Relaxed structures: Fm-3m HoTe(100) on R3m GeTe(11-20)

9 cells of HoTe(100) on 6 of GeTe(11-20), with [011] along [5-501]; the film is strained by −1.9% and −4.9% in the plane and +0.5% along its normal. The learned potential PET-MAD placed the film on the substrate, for up to three pairs of terminations. DFT then relaxed up to 6 Å on each side of the interface, with the rest of the substrate held and the rest of the film rigid, and the same atoms of each slab alone.

The interface (66 Ge, 36 Ho and 102 Te atoms), relaxed in r2SCAN+rVV10:
204
Lattice="-3.7575 12.0039 0 -12.9585 0 0 0 0 48" pbc="T T F"
Te -13.173 2.761 6.862
Te -8.854 2.761 6.862
Te -4.534 2.761 6.862
Te -12.892 8.762 6.862
Te -8.573 8.762 6.862
Te -4.253 8.762 6.862
Ge -8.939 0.068 7.131
Ge -4.619 0.068 7.131
Ge -0.3 0.068 7.131
Ge -12.977 6.07 7.131
Ge -8.658 6.07 7.131
Ge -4.338 6.07 7.131
Ge -10.879 2.937 8.742
Ge -6.559 2.937 8.742
Ge -2.24 2.937 8.742
Ge -14.917 8.939 8.742
Ge -10.598 8.939 8.742
Ge -6.278 8.939 8.742
Te -10.875 5.783 8.935
Te -6.555 5.783 8.935
Te -2.236 5.783 8.935
Te -14.913 11.785 8.935
Te -10.594 11.785 8.935
Te -6.274 11.785 8.935
Te -13.136 2.795 11.128
Te -8.817 2.795 11.128
Te -4.497 2.795 11.128
Te -12.855 8.796 11.128
Te -8.536 8.796 11.128
Te -4.216 8.796 11.128
Ge -8.726 0.078 11.207
Ge -4.406 0.078 11.207
Ge -0.087 0.078 11.207
Ge -12.764 6.08 11.207
Ge -8.445 6.08 11.207
Ge -4.125 6.08 11.207
Ge -10.677 2.988 13.192
Ge -6.358 2.988 13.192
Ge -2.038 2.988 13.192
Te -10.825 5.795 13.192
Te -6.506 5.795 13.192
Te -2.186 5.795 13.192
Ge -14.716 8.99 13.192
Ge -10.396 8.99 13.192
Ge -6.077 8.99 13.192
Te -14.864 11.797 13.192
Te -10.544 11.797 13.192
Te -6.225 11.797 13.192
Te -13.126 2.794 15.28
Te -8.806 2.794 15.28
Te -4.487 2.794 15.28
Ge -12.696 5.989 15.28
Ge -8.377 5.989 15.28
Ge -4.057 5.989 15.28
Te -12.845 8.796 15.28
Te -8.525 8.796 15.28
Te -4.206 8.796 15.28
Ge -12.415 11.991 15.28
Ge -8.096 11.991 15.28
Ge -3.776 11.991 15.28
Ge -10.677 2.988 17.368
Ge -6.358 2.988 17.368
Ge -2.038 2.988 17.368
Te -10.825 5.795 17.368
Te -6.506 5.795 17.368
Te -2.186 5.795 17.368
Ge -14.716 8.99 17.368
Ge -10.396 8.99 17.368
Ge -6.077 8.99 17.368
Te -14.864 11.797 17.368
Te -10.544 11.797 17.368
Te -6.225 11.797 17.368
Te -13.126 2.794 19.457
Te -8.806 2.794 19.457
Te -4.487 2.794 19.457
Ge -12.696 5.989 19.457
Ge -8.377 5.989 19.457
Ge -4.057 5.989 19.457
Te -12.845 8.796 19.457
Te -8.525 8.796 19.457
Te -4.206 8.796 19.457
Ge -12.415 11.991 19.457
Ge -8.096 11.991 19.457
Ge -3.776 11.991 19.457
Ge -10.677 2.988 21.545
Ge -6.358 2.988 21.545
Ge -2.038 2.988 21.545
Te -10.825 5.795 21.545
Te -6.506 5.795 21.545
Te -2.186 5.795 21.545
Ge -14.716 8.99 21.545
Ge -10.396 8.99 21.545
Ge -6.077 8.99 21.545
Te -14.864 11.797 21.545
Te -10.544 11.797 21.545
Te -6.225 11.797 21.545
Ge -8.41 6.013 23.537
Ge -8.771 0.025 23.562
Te -13.104 2.743 23.585
Te -4.485 2.763 23.558
Ge -4.109 5.993 23.617
Te -12.742 8.785 23.633
Te -8.427 8.811 23.62
Te -4.176 8.777 23.645
Ge -8.082 11.922 23.57
Ge -3.867 11.911 23.625
Te -8.946 2.801 23.679
Ge -12.688 6.027 23.669
Ge -6.429 2.985 25.483
Ge -2.104 2.812 25.592
Te -2.125 5.654 25.63
Te -6.522 5.788 25.556
Te -10.569 11.843 25.623
Ge -14.802 9.012 25.736
Te -14.922 11.782 25.669
Ge -10.402 9.016 25.774
Te -6.322 11.679 25.835
Ge -11.103 2.971 25.873
Ge -5.954 8.868 25.969
Te -10.998 5.803 26.196
Ge -4.076 11.879 27.426
Te -4.567 3.127 27.497
Ge -8.376 5.908 27.553
Te -12.705 9.178 27.594
Te -13.376 2.584 27.709
Te -8.314 8.527 27.921
Te -3.726 8.61 27.97
Ge -7.753 0.428 28.052
Te -9.439 2.581 28.155
Ge -2.285 6.185 28.264
Ge -12.657 6.655 28.443
Ge -5.429 0.935 28.664
Ho -6.854 3.647 29.361
Ho -12.909 10.82 30.048
Te -6.392 10.784 30.495
Te -11.804 0.006 30.678
Te -5.356 6.483 30.716
Te -13.02 4.056 30.922
Te -8.979 5.329 31.007
Te -14.188 8.136 31.031
Te -10.451 9.463 31.043
Te -4.096 2.869 31.053
Ho -7.771 8.16 31.065
Ho -3.978 9.231 31.126
Ho -10.439 2.69 31.218
Te -7.822 1.341 31.252
Ho -2.638 5.419 31.283
Ho -11.621 6.647 31.275
Ho -5.11 0.087 31.364
Ho -1.444 1.427 31.375
Ho -6.427 10.718 33.602
Ho -11.808 0.031 33.738
Ho -5.187 6.72 33.742
Ho -13.036 3.985 33.932
Ho -3.894 2.665 33.973
Ho -9.088 5.368 34.009
Ho -14.296 8.014 34.003
Ho -10.345 9.368 34.033
Ho -7.801 1.376 34.166
Te -7.739 8.063 34.233
Te -10.44 2.673 34.349
Te -3.916 9.388 34.305
Te -12.971 10.713 34.324
Te -2.643 5.369 34.413
Te -11.693 6.68 34.39
Te -1.357 1.304 34.472
Te -6.483 4.061 34.473
Te -8.962 11.999 34.487
Te -11.76 0.035 37.142
Te -7.858 1.369 37.142
Te -3.956 2.703 37.142
Te -13.012 4.037 37.142
Te -9.111 5.371 37.142
Te -5.208 6.704 37.142
Te -14.265 8.038 37.142
Te -10.363 9.372 37.142
Te -6.461 10.706 37.142
Ho -5.278 0.034 38.016
Ho -1.376 1.367 38.016
Ho -10.433 2.701 38.016
Ho -6.531 4.035 38.016
Ho -2.629 5.369 38.016
Ho -11.685 6.703 38.016
Ho -7.783 8.036 38.016
Ho -3.881 9.37 38.016
Ho -12.938 10.704 38.016
Ho -11.759 0.035 40.232
Ho -7.857 1.369 40.232
Ho -3.955 2.703 40.232
Ho -13.011 4.036 40.232
Ho -9.109 5.37 40.232
Ho -5.207 6.704 40.232
Ho -14.264 8.038 40.232
Ho -10.362 9.371 40.232
Ho -6.46 10.705 40.232
Te -5.279 0.036 41.135
Te -1.377 1.37 41.135
Te -10.433 2.704 41.135
Te -6.531 4.038 41.135
Te -2.629 5.372 41.135
Te -11.686 6.705 41.135
Te -7.784 8.039 41.135
Te -3.882 9.373 41.135
Te -12.938 10.707 41.135

The strained slab of Fm-3m HoTe(100) alone (36 Ho and 36 Te atoms), relaxed in r2SCAN+rVV10:
72
Lattice="-3.7575 12.0039 0 -12.9585 0 0 0 0 24" pbc="T T F"
Te -11.665 0.016 6.801
Te -7.763 1.35 6.8
Te -3.861 2.684 6.802
Te -12.918 4.018 6.8
Te -9.016 5.351 6.799
Te -5.114 6.685 6.801
Te -14.17 8.019 6.801
Te -10.269 9.353 6.799
Te -6.366 10.686 6.801
Ho -5.187 0.016 7.606
Ho -1.284 1.35 7.606
Ho -10.341 2.684 7.606
Ho -6.439 4.018 7.606
Ho -2.537 5.351 7.606
Ho -11.593 6.685 7.606
Ho -7.692 8.018 7.606
Ho -3.789 9.353 7.606
Ho -12.845 10.686 7.606
Ho -11.665 0.016 9.903
Ho -7.763 1.35 9.902
Ho -3.862 2.684 9.904
Ho -12.917 4.018 9.903
Ho -9.016 5.351 9.901
Ho -5.114 6.685 9.903
Ho -14.17 8.019 9.903
Ho -10.268 9.352 9.902
Ho -6.367 10.686 9.904
Te -5.186 0.017 10.633
Te -1.284 1.351 10.633
Te -10.341 2.684 10.633
Te -6.439 4.018 10.633
Te -2.537 5.352 10.633
Te -11.593 6.686 10.633
Te -7.691 8.019 10.633
Te -3.789 9.353 10.633
Te -12.845 10.687 10.633
Te -11.668 0.017 13.29
Te -7.766 1.351 13.29
Te -3.864 2.685 13.29
Te -12.92 4.018 13.29
Te -9.018 5.352 13.29
Te -5.116 6.686 13.29
Te -14.173 8.02 13.29
Te -10.271 9.354 13.29
Te -6.369 10.687 13.29
Ho -5.186 0.015 14.165
Ho -1.284 1.349 14.165
Ho -10.341 2.683 14.165
Ho -6.439 4.017 14.165
Ho -2.537 5.35 14.165
Ho -11.593 6.684 14.165
Ho -7.691 8.018 14.165
Ho -3.789 9.352 14.165
Ho -12.846 10.685 14.165
Ho -11.666 0.017 16.381
Ho -7.764 1.351 16.381
Ho -3.862 2.684 16.381
Ho -12.919 4.018 16.381
Ho -9.017 5.352 16.381
Ho -5.115 6.686 16.381
Ho -14.171 8.019 16.381
Ho -10.27 9.353 16.381
Ho -6.368 10.687 16.381
Te -5.187 0.018 17.284
Te -1.285 1.352 17.284
Te -10.341 2.686 17.284
Te -6.439 4.019 17.284
Te -2.537 5.353 17.284
Te -11.594 6.687 17.284
Te -7.692 8.021 17.284
Te -3.79 9.354 17.284
Te -12.846 10.688 17.284
